Relaxed point defects in GaAlNa2S4 (I-42m)

Each is one defect in a periodic cell, named by the atoms that it adds and removes. Nearby atoms may have rearranged, and its site needn't be the most stable one. Unless it was free, the lattice is the bulk crystal's, which may come from another functional.

S in place of one Ga atom (Al6Ga5Na12S25, charge +2, atomic moments summing to 0.7 μB), loosely relaxed in r2SCAN:
48
Lattice="7.2636 -7.2636 0 7.2636 7.2636 0 3.6318 3.6318 9.1183" pbc="T T T"
Na 7.205 -3.434 0.007
Na 3.85 -0.084 0.022
Al 10.889 3.623 0.047
Na 10.725 -0.069 0.072
Ga 7.284 0.016 0.054
Na 7.207 3.453 0.073
S 8.257 -6.262 1.194
S 9.59 -2.52 1.441
S 4.741 2.321 1.446
S 12.109 2.405 1.517
S 9.682 4.854 1.519
S 6.084 -1.192 1.603
S 8.478 1.216 1.62
S 5.87 5.848 1.789
Ga 10.853 -3.672 2.934
Na 7.163 -3.48 3.091
Na 3.785 -0.097 3.1
Al 7.277 0.013 3.128
Na 10.785 0.083 3.079
Na 7.351 3.534 3.087
Ga 10.908 3.642 3.058
Al 7.179 7.179 3.05
S 12.122 -2.396 4.405
S 13.384 1.274 4.494
S 2.408 2.404 4.514
S 8.534 6.119 4.497
S 8.5 -1.206 4.641
S 6.06 1.242 4.637
S 9.705 2.438 4.603
S 12.115 4.853 4.61
Al 3.664 3.663 5.851
Ga 14.601 0.077 6.047
Ga 7.283 0.023 6.146
Na 11.078 0.194 6.058
Al 10.913 3.649 6.109
Na 14.416 3.609 6.098
Na 7.46 3.816 6.066
Na 10.861 7.144 6.103
S 9.839 -2.406 7.534
S 13.332 -1.194 7.477
S 4.844 2.578 7.549
S 12.114 2.445 7.615
S 9.708 4.847 7.618
S 13.321 6.062 7.646
S 8.481 1.215 7.689
S 8.504 8.502 7.666
S 10.833 -3.681 8.879
Al 7.224 7.219 9.055

S in place of one Al atom (Al5Ga6Na12S25, charge +2, atomic moments summing to 0.7 μB), loosely relaxed in r2SCAN:
48
Lattice="7.2636 -7.2636 0 7.2636 7.2636 0 3.6318 3.6318 9.1183" pbc="T T T"
Al 10.836 -3.662 0.104
S 13.064 -1.403 1.181
S 6.062 -1.178 1.466
S 8.472 1.22 1.484
S 4.743 2.332 1.545
S 12.126 2.428 1.467
S 9.672 4.852 1.51
S 9.571 -2.522 1.566
S 1.025 1.005 1.876
Na 7.219 -3.486 3.023
Na 3.813 -0.077 3.026
Na 10.764 -0.063 2.968
Al 7.273 0.012 2.997
Na 7.228 3.473 2.973
Ga 10.917 3.625 2.995
Ga 3.597 3.593 3.096
S 7.246 7.169 3.248
S 8.484 -1.181 4.514
S 6.075 1.225 4.507
S 13.472 1.165 4.541
S 9.721 2.409 4.524
S 12.144 4.828 4.537
S 4.888 4.87 4.534
S 8.539 6.179 4.644
S 9.699 -4.824 4.689
Al 10.92 3.635 6.019
Ga 7.288 0.036 6.052
Na 10.776 -0.024 6.053
Na 7.267 3.531 6.056
Al 3.705 3.699 6.09
Na 14.679 3.862 6.085
Na 11.115 7.403 6.084
Ga 7.294 7.273 6.302
S 12.124 2.422 7.508
S 9.688 4.876 7.467
S 9.76 -2.345 7.601
S 8.469 1.241 7.609
S 4.896 2.482 7.615
S 13.33 6.084 7.573
S 13.296 -1.229 7.667
S 15.725 1.252 7.794
Ga 10.905 3.653 9.045
Al 7.257 0.022 9.105
Na 10.772 0.184 9.055
Ga 18.061 3.548 9.077
Na 7.404 3.554 9.058
Na 14.38 3.753 9.066
Na 10.934 7.164 9.08

Na in place of one S atom (Al6Ga6Na13S23, charge +1), relaxed in r2SCAN:
48
Lattice="7.2636 -7.2636 0 7.2636 7.2636 0 3.6318 3.6318 9.1183" pbc="T T T"
Ga 7.332 7.331 0.235
S 9.54 -2.625 1.508
S 13.09 -1.432 1.463
S 6.105 -1.161 1.502
S 8.514 1.252 1.526
S 4.641 2.278 1.507
S 12.146 2.47 1.493
S 9.736 4.884 1.492
Na 1.827 1.826 1.817
Al 7.019 7.02 2.923
Al 7.313 0.047 3.023
Na 10.842 0.041 3.039
Na 7.297 3.576 3.042
Ga 10.897 3.632 3.037
Na 6.998 -3.321 3.122
Na 3.944 -0.268 3.123
Ga 3.661 3.661 3.104
S 13.297 1.155 4.41
S 8.417 6.034 4.411
S 8.478 -1.204 4.518
S 6.061 1.212 4.517
S 9.679 2.417 4.547
S 2.413 2.411 4.599
S 12.094 4.832 4.618
S 4.819 4.819 4.656
Ga 7.228 7.229 5.996
Na 10.867 -0.089 6.056
Ga 7.258 -0.007 6.056
Na 7.171 3.609 6.06
Al 10.87 3.605 6.081
Na 14.591 3.618 6.114
Na 10.879 7.33 6.114
Al 3.601 3.599 6.184
S 13.269 -1.254 7.578
S 8.474 1.212 7.579
S 15.684 1.159 7.57
S 12.113 2.421 7.565
S 9.686 4.848 7.564
S 13.323 6.06 7.596
S 9.675 -2.452 7.673
S 4.81 2.407 7.674
Na 10.703 0.206 9.006
Na 7.478 3.44 9.01
Al 7.271 0.007 9.092
Ga 10.955 3.691 9.084
Na 14.599 3.672 9.087
Al 7.23 7.23 9.062
Na 10.935 7.335 9.088

Na in place of one S atom (Al6Ga6Na13S23, charge +3), loosely relaxed in r2SCAN:
48
Lattice="7.2636 -7.2636 0 7.2636 7.2636 0 3.6318 3.6318 9.1183" pbc="T T T"
Al 3.564 3.564 0.006
S 9.545 -2.558 1.47
S 6.153 -1.111 1.489
S 8.55 1.289 1.477
S 4.705 2.283 1.473
S 12.245 2.518 1.482
S 9.791 4.984 1.486
S 5.944 5.931 1.556
Na 8.226 8.218 2.584
Ga 10.838 -3.687 2.939
Al 7.363 0.102 3.009
Na 10.709 0.312 2.975
Na 7.586 3.451 2.974
Ga 11.012 3.744 3.003
Na 7.154 -3.151 3.062
Na 4.11 -0.111 3.063
Al 6.348 6.347 3.726
S 12.072 -2.424 4.468
S 8.571 -1.107 4.506
S 13.266 1.117 4.543
S 6.156 1.315 4.508
S 2.426 2.419 4.533
S 9.784 2.516 4.512
S 8.377 5.992 4.548
S 12.191 4.926 4.594
Al 10.893 -3.632 6.035
Ga 7.339 0.076 6.045
Na 10.871 0.202 6.047
Na 7.469 3.608 6.049
Al 10.963 3.697 6.055
Na 14.519 3.826 6.069
Ga 7.313 7.312 6.148
Na 11.092 7.26 6.074
S 9.594 -2.498 7.512
S 4.77 2.34 7.514
S 12.173 2.482 7.539
S 9.746 4.906 7.538
S 13.297 -1.225 7.575
S 8.547 1.286 7.585
S 13.402 6.143 7.594
S 8.491 8.488 7.741
Ga 10.244 10.245 8.673
Na 10.822 0.264 9.024
Na 7.531 3.557 9.027
Al 7.352 0.087 9.102
Ga 10.966 3.703 9.052
Na 14.297 3.725 9.068
Na 10.982 7.034 9.071

Na in place of one S atom (Al6Ga6Na13S23, charge +2, atomic moments summing to 0.5 μB), loosely relaxed in r2SCAN:
48
Lattice="7.2636 -7.2636 0 7.2636 7.2636 0 3.6318 3.6318 9.1183" pbc="T T T"
S 13.258 -1.267 1.446
S 9.567 -2.547 1.459
S 6.157 -1.105 1.457
S 8.561 1.296 1.464
S 4.721 2.307 1.458
S 12.232 2.525 1.481
S 9.789 4.969 1.483
Na 8.245 8.245 2.743
Ga 3.574 3.573 2.94
Na 7.115 -3.145 3.033
Na 4.119 -0.142 3.035
Al 7.364 0.1 2.982
Na 10.697 0.281 2.958
Na 7.545 3.432 2.958
Ga 10.984 3.72 3.003
Al 6.296 6.297 3.627
S 12.051 -2.465 4.478
S 8.543 -1.131 4.487
S 13.187 1.041 4.53
S 6.135 1.283 4.485
S 2.425 2.412 4.549
S 9.757 2.49 4.508
S 8.301 5.918 4.534
S 12.166 4.903 4.595
Ga 7.317 0.055 6.039
Na 10.806 0.06 6.033
Na 7.324 3.542 6.034
Ga 14.487 -0.038 6.142
Al 3.592 3.589 6.118
Al 10.932 3.668 6.054
Na 14.517 3.713 6.097
Na 10.975 7.252 6.098
S 9.652 -2.431 7.534
S 4.835 2.388 7.537
S 12.167 2.474 7.531
S 9.738 4.905 7.531
S 15.693 1.168 7.62
S 8.537 1.274 7.569
S 5.973 5.974 7.612
S 13.391 6.127 7.588
Na 10.853 0.211 8.999
Na 7.474 3.588 9
Ga 10.991 3.728 9.034
Al 7.34 0.078 9.089
Na 14.557 3.641 9.061
Ga 3.688 3.688 9.089
Al 7.194 7.195 9.074
Na 10.904 7.291 9.062

Ga in place of one S atom (Al6Ga7Na12S23, charge +1), relaxed in r2SCAN:
48
Lattice="7.2636 -7.2636 0 7.2636 7.2636 0 3.6318 3.6318 9.1183" pbc="T T T"
Al 10.834 -3.503 0.007
Na 11.366 -0.006 0.044
Ga 0.491 -0.071 0.097
Ga 8.704 -5.366 1.335
S 6.247 5.846 1.445
S 9.867 -2.083 1.486
S 6.114 -1.166 1.487
S 8.413 1.353 1.541
S 4.312 2.221 1.521
S 12.17 2.418 1.528
S 9.793 4.874 1.467
Ga 10.736 -3.512 3.031
Na 3.8 -0.239 3.042
Al 7.271 0.048 3.012
Na 10.615 0.291 3.019
Na 7.336 3.448 3.008
Ga 10.932 3.645 3.032
Na 7.13 -3.441 3.093
Al 6.488 6.433 3.554
S 8.493 -1.148 4.506
S 6.017 1.195 4.499
S 4.906 4.823 4.502
S 9.593 -4.679 4.609
S 13.159 1.058 4.574
S 9.672 2.48 4.557
S 12.12 4.855 4.596
S 8.35 5.936 4.666
Na 7.266 3.546 6.049
Na 10.832 -0.115 6.093
Ga 7.255 0.025 6.052
Al 10.89 3.653 6.085
Na 10.851 7.268 6.064
Ga 14.487 0.03 6.158
Al 3.639 3.608 6.157
Na 14.611 3.789 6.171
S 4.919 2.282 7.415
S 8.52 1.205 7.578
S 12.155 2.505 7.567
S 9.69 4.874 7.584
S 13.406 6.031 7.609
S 8.516 8.438 7.624
S 9.862 -2.444 7.694
S 13.176 -1.116 7.73
Na 10.837 0.411 9.027
Na 7.475 3.448 9.02
Na 11.122 7.304 9.038
Al 7.356 -0.022 9.105
Ga 10.966 3.725 9.087

Ga in place of one S atom (Al6Ga7Na12S23, charge +3), loosely relaxed in r2SCAN:
48
Lattice="7.2636 -7.2636 0 7.2636 7.2636 0 3.6318 3.6318 9.1183" pbc="T T T"
Ga 7.282 0.021 0.005
Ga 0.081 0.078 0.002
Ga 1.856 1.852 0.832
S 9.355 -2.895 1.438
S 4.369 2.091 1.433
S 6.072 6.066 1.403
S 6.065 -1.203 1.538
S 12.128 2.436 1.508
S 9.708 4.869 1.507
S 8.47 1.217 1.56
Al 7.252 -0.01 3.049
Na 6.964 -3.562 3.124
Na 3.717 -0.299 3.132
Na 10.641 0.278 3.102
Na 7.535 3.387 3.102
Ga 3.503 3.501 3.072
Ga 10.918 3.655 3.058
Al 6.493 6.493 3.541
S 12.106 -2.411 4.359
S 8.492 -1.211 4.518
S 6.05 1.23 4.517
S 13.221 1.12 4.582
S 9.719 2.458 4.609
S 12.124 4.855 4.619
S 8.38 5.955 4.587
S 2.447 2.438 4.731
Ga 7.272 0.01 6.037
Na 10.874 0.135 6.114
Ga 14.633 0.108 6.069
Na 7.406 3.614 6.118
Al 3.711 3.708 6.128
Al 10.927 3.663 6.129
Na 14.621 3.828 6.112
Na 11.089 7.359 6.118
S 9.788 -2.316 7.602
S 13.276 -1.237 7.576
S 8.469 1.203 7.578
S 12.143 2.446 7.621
S 4.953 2.524 7.603
S 9.706 4.878 7.619
S 13.335 6.073 7.592
S 15.776 1.252 7.663
Al 14.539 0.016 8.997
Na 10.556 0.31 9.042
Na 7.568 3.282 9.049
Al 7.271 0.006 9.113
Na 14.501 3.841 9.093
Na 11.105 7.236 9.096

Ga in place of one S atom (Al6Ga7Na12S23, charge -1), relaxed in r2SCAN:
48
Lattice="7.2636 -7.2636 0 7.2636 7.2636 0 3.6318 3.6318 9.1183" pbc="T T T"
Al 10.61 -3.612 0.009
Na 11.475 -0.13 0.043
S 9.894 -2.05 1.515
S 6.088 -1.194 1.522
S 8.289 1.426 1.526
S 4.107 2.131 1.525
S 12.12 2.368 1.493
S 9.77 4.813 1.487
Ga 8.65 -5.465 1.629
S 6.369 6.118 1.563
Na 11.329 -0.05 3.045
Al 7.258 0.081 3.009
Ga 10.919 3.562 3.036
Ga 10.675 -3.542 3.08
Na 7.158 -3.409 3.108
Na 3.654 -0.218 3.103
Na 7.293 3.813 3.063
Al 7.617 7.33 3.088
S 8.45 -1.151 4.49
S 5.983 1.188 4.51
S 13.411 1.196 4.543
S 4.83 4.785 4.545
S 9.692 2.368 4.55
S 12.087 4.794 4.601
S 9.54 -4.743 4.663
S 8.525 5.937 4.685
Ga 7.209 -0.017 6.043
Al 10.872 -3.643 6.095
Na 10.808 -0.137 6.055
Na 7.157 3.595 6.057
Al 10.846 3.588 6.086
Ga 7.267 7.241 6.089
Na 10.808 7.222 6.123
Na 14.491 3.513 6.155
S 4.878 2.339 7.425
S 13.166 -1.139 7.502
S 9.727 -2.441 7.57
S 8.458 1.158 7.598
S 12.085 2.445 7.602
S 9.611 4.78 7.571
S 13.306 6.02 7.587
S 8.465 8.342 7.735
Na 10.805 0.159 9.082
Na 7.336 3.39 9.062
Ga 10.9 3.706 9.111
Ga 4.108 3.837 9.103
Al 14.544 7.177 9.095
Na 11.017 7.569 9.104

Ga in place of one S atom (Al6Ga7Na12S23, charge -3), loosely relaxed in r2SCAN:
48
Lattice="7.2636 -7.2636 0 7.2636 7.2636 0 3.6318 3.6318 9.1183" pbc="T T T"
Ga 7.618 -6.891 0.046
Na 7.113 -3.659 0.004
Na 3.567 -0.156 0.004
Na 11.355 -0.198 0.047
Na 7.072 4.088 0.05
Al 3.295 3.292 0.253
Ga 8.944 -5.557 1.5
S 6.035 -1.22 1.533
S 8.448 1.208 1.51
S 12.026 2.374 1.494
S 9.637 4.759 1.478
S 9.922 -2.113 1.577
S 5.143 2.655 1.585
S 6.285 6.28 1.613
Ga 10.974 -3.546 3.018
Al 7.274 0.018 3.005
Na 11.274 -0.026 3.04
Ga 10.832 3.577 3.023
Na 7.233 4.004 3.037
Al 7.605 7.598 2.978
Na 7.274 -3.573 3.057
Na 3.7 0.072 3.052
S 9.727 -4.798 4.511
S 8.419 -1.229 4.513
S 6.036 1.161 4.523
S 13.368 1.276 4.577
S 9.628 2.365 4.559
S 12.036 4.78 4.579
S 8.547 6.102 4.572
S 12.127 -2.398 4.654
Na 10.825 -0.168 6.088
Ga 7.188 -0.08 6.058
Na 14.561 3.432 6.137
Al 3.607 3.598 6.085
Na 7.108 3.568 6.088
Al 10.828 3.561 6.076
Ga 7.249 7.242 6.069
Na 10.711 7.282 6.138
S 5.995 5.984 7.43
S 9.587 -2.482 7.458
S 4.794 2.328 7.468
S 8.386 1.118 7.636
S 12.016 2.349 7.575
S 9.613 4.749 7.573
S 13.241 5.965 7.569
S 8.33 8.321 7.755
Ga 10.89 3.628 9.113
Al 14.419 7.145 9.105

Ga in place of one S atom (Al6Ga7Na12S23, charge +2, atomic moments summing to 0.5 μB), relaxed in r2SCAN:
48
Lattice="7.2636 -7.2636 0 7.2636 7.2636 0 3.6318 3.6318 9.1183" pbc="T T T"
Ga 0.196 -0.075 0.006
Ga 8.901 -5.503 1.066
S 6.145 5.91 1.433
S 9.738 -2.227 1.503
S 6.109 -1.179 1.509
S 8.434 1.318 1.548
S 4.213 2.144 1.473
S 12.18 2.423 1.514
S 9.775 4.878 1.487
Ga 10.728 -3.574 3.043
Al 7.273 0.034 3.031
Na 10.626 0.236 3.024
Ga 10.957 3.638 3.038
Na 7.138 -3.472 3.071
Na 3.805 -0.273 3.087
Na 7.501 3.457 3.054
Al 6.475 6.442 3.563
S 8.49 -1.173 4.52
S 6.032 1.21 4.512
S 4.889 4.809 4.464
S 9.6 -4.74 4.619
S 13.173 1.064 4.589
S 9.711 2.453 4.564
S 12.137 4.843 4.608
S 8.337 5.905 4.655
Ga 7.255 0.007 6.051
Na 10.816 0.001 6.076
Ga 14.514 0.021 6.14
Na 7.301 3.521 6.062
Al 3.63 3.622 6.122
Al 10.901 3.65 6.097
Na 14.565 3.758 6.122
Na 10.945 7.265 6.097
S 4.906 2.354 7.477
S 9.772 -2.442 7.65
S 8.513 1.186 7.576
S 12.153 2.491 7.592
S 9.683 4.863 7.59
S 13.373 6.046 7.613
S 8.501 8.431 7.634
S 13.125 -1.133 7.715
Na 10.774 0.379 9.027
Na 7.553 3.339 9.02
Al 7.334 -0.018 9.112
Al 14.434 0.127 9.09
Ga 10.946 3.71 9.101
Na 14.687 3.716 9.116
Na 11.117 7.271 9.06

Ga in place of one S atom (Al6Ga7Na12S23, charge -2, atomic moments summing to 0.4 μB), loosely relaxed in r2SCAN:
48
Lattice="7.2636 -7.2636 0 7.2636 7.2636 0 3.6318 3.6318 9.1183" pbc="T T T"
Na 11.269 -0.182 0.046
Na 7.075 3.934 0.046
Al 10.542 -3.944 0.205
Ga 8.843 -5.622 1.48
S 6.081 -1.177 1.537
S 8.485 1.263 1.52
S 12.104 2.437 1.489
S 9.702 4.848 1.484
S 9.833 -2.186 1.572
S 5.004 2.533 1.568
S 6.217 6.179 1.599
Ga 10.923 -3.581 3.029
Na 11.196 -0.021 3.033
Al 7.314 0.057 3.018
Ga 10.889 3.634 3.026
Na 7.251 3.876 3.034
Al 7.498 7.486 3.013
Na 7.253 -3.519 3.103
Na 3.744 0.056 3.098
S 9.679 -4.828 4.524
S 8.464 -1.188 4.523
S 6.069 1.204 4.525
S 9.675 2.407 4.54
S 13.33 1.239 4.579
S 4.842 4.83 4.631
S 12.089 4.823 4.594
S 8.514 6.063 4.575
Na 10.844 -0.168 6.06
Ga 7.222 -0.039 6.064
Al 3.586 3.581 6.075
Na 7.121 3.583 6.069
Al 10.863 3.592 6.073
Ga 7.233 7.225 6.077
Na 14.55 3.423 6.153
Na 10.696 7.262 6.152
S 5.973 5.958 7.445
S 9.585 -2.498 7.479
S 4.76 2.3 7.474
S 8.432 1.18 7.62
S 12.059 2.392 7.581
S 9.656 4.793 7.573
S 13.29 6.016 7.592
S 8.306 8.307 7.767
Na 10.778 0.102 9.093
Na 7.351 3.559 9.1
Ga 10.934 3.674 9.115
Ga 3.895 3.865 9.108
Al 14.478 7.218 9.104

Ga in place of one Na atom (Al6Ga7Na11S24, charge +2), loosely relaxed in r2SCAN:
48
Lattice="7.2636 -7.2636 0 7.2636 7.2636 0 3.6318 3.6318 9.1183" pbc="T T T"
Ga 6.202 -4.72 0.011
Ga 7.288 -0.051 0.034
Al 10.657 3.582 0.057
S 8.013 -5.695 1.213
S 9.748 -2.367 1.485
S 8.468 1.269 1.532
S 11.793 2.244 1.529
S 4.773 2.379 1.48
S 9.718 4.989 1.499
S 6.097 -1.17 1.636
S 6.12 5.973 1.559
Na 7.454 -3.312 2.902
Ga 10.953 -3.557 2.999
Al 14.433 0.139 2.983
Na 7.296 3.654 3.005
Na 10.803 -0.02 3.145
Al 7.34 0.076 3.091
Na 3.898 0.163 3.139
Ga 10.838 3.851 3.137
S 8.565 6.279 4.369
S 8.574 -1.197 4.55
S 13.317 1.315 4.523
S 2.507 2.462 4.536
S 4.924 4.904 4.549
S 9.69 2.534 4.587
S 12.138 4.945 4.616
S 6.261 1.31 4.681
Na 14.488 3.543 5.98
Al 3.805 3.605 5.975
Na 7.387 3.942 5.955
Ga 7.343 7.342 6.011
Ga 7.387 -0.089 6.108
Al 10.95 3.683 6.107
Na 10.89 7.324 6.106
Na 11.233 0.169 6.231
S 9.538 -2.72 7.547
S 5.002 2.444 7.531
S 6.116 6.066 7.489
S 12.175 2.49 7.577
S 9.652 4.765 7.605
S 13.244 6.112 7.555
S 8.534 8.453 7.633
S 8.845 0.753 7.95
Ga 10.883 10.591 9.039
Al 14.488 -0.008 9.079
Na 14.383 3.466 9.115
Na 7.428 3.657 9.101
Na 10.676 6.996 9.115

Ga in place of one Na atom (Al6Ga7Na11S24, charge +1, atomic moments summing to 0.6 μB), relaxed in r2SCAN:
48
Lattice="7.2636 -7.2636 0 7.2636 7.2636 0 3.6318 3.6318 9.1183" pbc="T T T"
Ga 6.547 -4.38 0.01
Ga 7.285 7.054 0.002
S 8.291 -5.946 1.429
S 11.946 2.339 1.448
S 9.753 -2.367 1.509
S 8.474 1.233 1.522
S 4.797 2.396 1.5
S 9.691 4.906 1.498
S 6.078 -1.197 1.562
S 6.095 5.97 1.572
Na 7.475 -3.396 2.878
Ga 10.953 -3.568 3.033
Al 7.294 0.039 3.048
Al 14.495 0.037 3.036
Na 7.333 3.639 3.018
Na 10.823 -0.012 3.136
Na 3.76 0.116 3.079
Ga 10.892 3.749 3.067
S 8.508 -1.19 4.54
S 13.329 1.255 4.533
S 8.533 6.148 4.49
S 9.727 -4.783 4.567
S 6.143 1.277 4.573
S 9.722 2.475 4.56
S 4.894 4.895 4.595
S 12.131 4.911 4.568
Al 3.728 3.641 6.041
Na 14.496 3.589 5.975
Na 7.342 3.817 6.016
Ga 7.307 -0.013 6.072
Al 10.941 3.681 6.074
Ga 7.307 7.302 6.059
Na 10.891 7.329 6.09
Na 11.146 0.172 6.246
S 4.923 2.425 7.546
S 13.234 6.089 7.539
S 9.622 -2.575 7.628
S 12.173 2.49 7.55
S 9.665 4.791 7.584
S 6.083 6.057 7.559
S 8.505 8.463 7.642
S 8.597 1.031 7.734
Al 14.494 -0.002 9.111
Na 14.433 3.521 9.11
Na 7.359 3.635 9.101
Ga 10.919 3.586 9.115
Na 10.729 7.054 9.113
Al 14.352 7.252 9.094

Ga in place of one Al atom (Al5Ga7Na12S24, charge -2), relaxed in r2SCAN:
48
Lattice="7.2636 -7.2636 0 7.2636 7.2636 0 3.6318 3.6318 9.1183" pbc="T T T"
Na 3.574 0.124 0.007
Al 10.876 3.647 0.033
Ga 7.266 -0.015 0.113
S 13.095 -1.287 1.102
S 8.511 -5.943 1.231
S 9.668 -2.429 1.473
S 4.832 2.432 1.463
S 12.083 2.441 1.52
S 9.664 4.842 1.533
S 6.038 -1.224 1.632
S 8.487 1.215 1.64
Na 7.249 -3.966 3.013
Ga 10.905 -3.617 2.977
Na 11.193 0.041 3.003
Ga 7.274 7.082 2.994
Na 3.304 -0.04 3.064
Al 7.264 -0.006 3.095
Ga 10.899 3.646 3.094
Na 7.316 3.9 3.066
S 2.434 2.425 4.498
S 4.863 4.848 4.519
S 8.477 -1.201 4.581
S 6.066 1.214 4.58
S 9.708 2.415 4.622
S 12.127 4.827 4.637
S 13.239 1.321 4.747
S 8.741 5.855 4.922
Al 10.902 -3.623 6.014
Ga 7.315 7.243 5.997
Ga 7.28 0.011 6.11
Na 11.017 0.039 6.057
Na 14.519 3.551 6.051
Na 7.303 3.683 6.108
Al 10.886 3.65 6.143
Na 10.895 7.265 6.1
S 9.681 -2.382 7.446
S 4.836 2.433 7.494
S 15.709 1.222 7.551
S 6.068 6.063 7.555
S 13.312 6.068 7.643
S 8.457 1.23 7.675
S 12.082 2.434 7.665
S 9.723 4.82 7.711
Ga 10.845 -3.607 9.037
Na 10.964 -0.014 9.085
Al 14.522 0.022 9.054
Na 14.463 3.575 9.073
Na 10.762 7.304 9.112

Al in place of one S atom (Al7Ga6Na12S23, charge +1), loosely relaxed in r2SCAN:
48
Lattice="7.2636 -7.2636 0 7.2636 7.2636 0 3.6318 3.6318 9.1183" pbc="T T T"
Ga 7.317 0.065 0.002
S 9.186 -3.121 1.496
S 6.097 -1.175 1.519
S 8.494 1.281 1.544
S 4.13 1.905 1.508
S 12.171 2.486 1.497
S 9.775 4.906 1.492
S 6.335 6.333 1.531
Al 8.93 -5.576 1.613
Al 7.298 0.052 3.015
Na 11.116 0.185 3.066
Ga 10.922 3.648 3.054
Na 7.468 3.92 3.053
Na 6.949 -3.431 3.175
Na 3.839 -0.344 3.17
Al 14.74 0.236 3.155
Ga 3.438 3.434 3.18
S 12.029 -2.492 4.383
S 8.466 -1.21 4.487
S 6.029 1.204 4.494
S 9.684 2.435 4.541
S 13.334 1.277 4.629
S 8.54 6.101 4.622
S 12.092 4.825 4.659
S 9.595 -4.904 4.807
Na 10.831 -0.056 6.019
Ga 7.227 -0.026 6.02
Na 7.187 3.596 6.014
Al 10.912 -3.605 6.091
Ga 14.565 0.05 6.101
Al 10.855 3.596 6.126
Na 14.468 3.634 6.138
Na 10.84 7.239 6.134
S 13.233 -1.279 7.365
S 9.722 -2.348 7.505
S 8.462 1.192 7.54
S 4.918 2.476 7.504
S 12.1 2.417 7.615
S 9.663 4.835 7.607
S 13.318 6.063 7.611
S 8.399 8.385 7.879
Ga 11.25 -3.27 9.041
Na 10.598 0.203 8.962
Na 7.473 3.312 8.973
Al 7.042 7.025 9.004
Al 7.285 0.004 9.084
Na 14.947 3.745 9.088
Na 11.079 7.66 9.088

Al in place of one S atom (Al7Ga6Na12S23, charge +3), loosely relaxed in r2SCAN:
48
Lattice="7.2636 -7.2636 0 7.2636 7.2636 0 3.6318 3.6318 9.1183" pbc="T T T"
Ga 0.2 0.196 0.109
Al 1.964 1.962 0.78
S 9.331 -2.944 1.439
S 4.322 2.068 1.432
S 6.081 6.081 1.393
S 6.072 -1.195 1.523
S 12.139 2.455 1.512
S 9.723 4.879 1.51
S 8.479 1.227 1.556
Al 7.259 -0.005 3.036
Na 6.931 -3.524 3.115
Na 3.741 -0.328 3.119
Na 10.646 0.285 3.081
Na 7.531 3.384 3.088
Ga 3.489 3.485 3.11
Ga 10.911 3.648 3.061
Al 6.47 6.471 3.537
S 12.09 -2.432 4.376
S 8.477 -1.227 4.506
S 6.035 1.211 4.505
S 13.193 1.092 4.596
S 9.704 2.444 4.597
S 12.107 4.844 4.634
S 8.351 5.925 4.601
S 2.424 2.412 4.746
Ga 7.254 -0.01 6.031
Na 10.821 0.065 6.091
Ga 14.636 0.11 6.056
Na 7.334 3.56 6.099
Al 10.902 3.636 6.132
Na 14.543 3.81 6.114
Na 11.075 7.279 6.119
Al 3.676 3.67 6.175
S 9.792 -2.322 7.626
S 13.288 -1.229 7.626
S 8.463 1.196 7.553
S 15.79 1.268 7.639
S 12.136 2.433 7.618
S 4.946 2.523 7.628
S 9.695 4.869 7.615
S 13.33 6.068 7.605
Al 14.585 0.066 9.001
Na 10.541 0.319 9.014
Na 7.585 3.267 9.019
Al 7.278 0.012 9.108
Ga 10.933 3.67 9.115
Na 14.667 3.896 9.08
Na 11.16 7.402 9.088

Al in place of one S atom (Al7Ga6Na12S23, charge -1), relaxed in r2SCAN:
48
Lattice="7.2636 -7.2636 0 7.2636 7.2636 0 3.6318 3.6318 9.1183" pbc="T T T"
Na 11.481 -0.124 0.037
S 9.909 -2.012 1.526
S 6.072 -1.215 1.518
S 8.257 1.417 1.523
S 4.039 2.122 1.507
S 12.089 2.347 1.486
S 9.746 4.791 1.482
Al 8.801 -5.506 1.581
S 6.388 6.139 1.557
Na 11.35 -0.035 3.045
Al 7.239 0.062 3.005
Ga 10.894 3.538 3.03
Na 7.133 -3.456 3.102
Ga 10.682 -3.506 3.08
Na 3.674 -0.282 3.102
Na 7.325 3.847 3.069
Al 7.638 7.36 3.086
S 8.431 -1.17 4.485
S 5.954 1.161 4.501
S 13.41 1.202 4.54
S 9.666 2.35 4.549
S 4.841 4.778 4.55
S 9.526 -4.732 4.628
S 12.068 4.762 4.598
S 8.522 5.938 4.685
Ga 7.18 -0.045 6.033
Al 10.862 -3.659 6.084
Na 10.775 -0.16 6.055
Na 7.139 3.549 6.056
Al 10.824 3.566 6.087
Ga 7.25 7.23 6.081
Na 10.779 7.202 6.109
Na 14.473 3.492 6.155
S 4.849 2.301 7.406
S 13.134 -1.143 7.48
S 9.726 -2.457 7.562
S 8.425 1.131 7.591
S 12.058 2.419 7.605
S 9.589 4.764 7.569
S 13.281 5.987 7.579
S 8.429 8.337 7.739
Al 14.168 0.043 9.114
Na 10.717 0.107 9.085
Na 7.344 3.336 9.062
Ga 10.881 3.69 9.108
Ga 4.129 3.818 9.095
Al 14.507 7.15 9.089
Na 10.973 7.543 9.099

Al in place of one S atom (Al7Ga6Na12S23, charge -3), relaxed in r2SCAN:
48
Lattice="7.2636 -7.2636 0 7.2636 7.2636 0 3.6318 3.6318 9.1183" pbc="T T T"
Ga 7.609 -6.896 0.038
Na 11.355 -0.181 0.038
Na 7.084 4.094 0.043
Al 10.599 -3.927 0.241
Al 8.952 -5.553 1.518
S 6.044 -1.214 1.528
S 8.45 1.221 1.515
S 12.024 2.379 1.493
S 9.635 4.762 1.475
S 9.945 -2.072 1.571
S 13.538 -0.987 1.596
S 5.176 2.682 1.58
Ga 10.976 -3.538 2.994
Al 7.276 0.026 3.005
Na 11.265 -0.022 3.029
Ga 10.812 3.564 3.02
Na 7.231 4.003 3.029
Al 7.57 7.57 3.003
Na 7.167 -3.554 3.06
Na 3.718 -0.04 3.059
S 9.718 -4.802 4.481
S 8.414 -1.229 4.509
S 6.029 1.159 4.521
S 12.123 -2.4 4.647
S 13.33 1.255 4.595
S 9.618 2.362 4.566
S 12.022 4.775 4.572
S 8.52 6.072 4.589
Na 10.844 -0.184 6.073
Ga 7.184 -0.08 6.054
Na 14.562 3.414 6.129
Al 3.597 3.594 6.065
Na 7.09 3.576 6.07
Al 10.821 3.561 6.078
Ga 7.226 7.224 6.075
Na 10.682 7.297 6.133
S 9.582 -2.486 7.444
S 4.783 2.329 7.455
S 5.99 5.975 7.451
S 8.387 1.115 7.634
S 12.018 2.36 7.577
S 9.617 4.759 7.574
S 13.238 5.967 7.567
S 8.331 8.33 7.733
Na 10.742 0.011 9.103
Na 7.247 3.463 9.102
Ga 10.9 3.646 9.113
Al 14.415 7.145 9.102
